Relaxed structures: LiLaCdAs2

In LiLaCdAs2 at 5 GPa, every Cd atom was replaced by Mg or Zn. Each began in the structure of LiLaCdAs2, and the atoms and the lattice relaxed at 5 GPa within its symmetry.

LiLaCdAs2 (Pmmm), at 5 GPa, relaxed in PBEsol (GPAW):
{"group": "Pmmm", "cell": {"a": 3.956, "b": 4.069, "c": 6.134}, "sites": [["As", "2r", 0, 0.5, 0.2882], ["Cd", "1a", 0, 0, 0], ["La", "1d", 0.5, 0, 0.5], ["Li", "1f", 0.5, 0.5, 0]]}

LiLaMgAs2 (Pmmm), at 5 GPa, relaxed in PBEsol (GPAW):
{"group": "Pmmm", "cell": {"a": 3.998, "b": 4.039, "c": 6.002}, "sites": [["As", "2r", 0, 0.5, 0.2809], ["La", "1d", 0.5, 0, 0.5], ["Li", "1f", 0.5, 0.5, 0], ["Mg", "1a", 0, 0, 0]]}

LiLaZnAs2 (Pmmm), at 5 GPa, relaxed in PBEsol (GPAW):
{"group": "Pmmm", "cell": {"a": 3.897, "b": 4.002, "c": 5.914}, "sites": [["As", "2s", 0.5, 0, 0.2745], ["La", "1g", 0, 0.5, 0.5], ["Li", "1f", 0.5, 0.5, 0], ["Zn", "1a", 0, 0, 0]]}
